Relaxed surfaces of TaC2V2Sn2 (P-3m1)

Miller indices refer to the conventional cell with roughly a = 3.1 Å, c = 12.0 Å. A slab's termination, or an adsorbate's site, needn't be the most stable one. Unless it was free, the lattice is the bulk crystal's, which may come from another functional.

A (0001) slab (2 C, 2 Sn, 1 Ta and 2 V atoms), relaxed in PBEsol:
7
Lattice="3.1306 0 0 -1.5653 2.7112 0 0 0 23.7664" pbc="T T F"
Sn 0 0 7.245
V 0 1.807 9.617
C 1.565 0.904 10.554
Ta 0 0 11.883
C 0 1.807 13.212
V 1.565 0.904 14.149
Sn 0 0 16.521
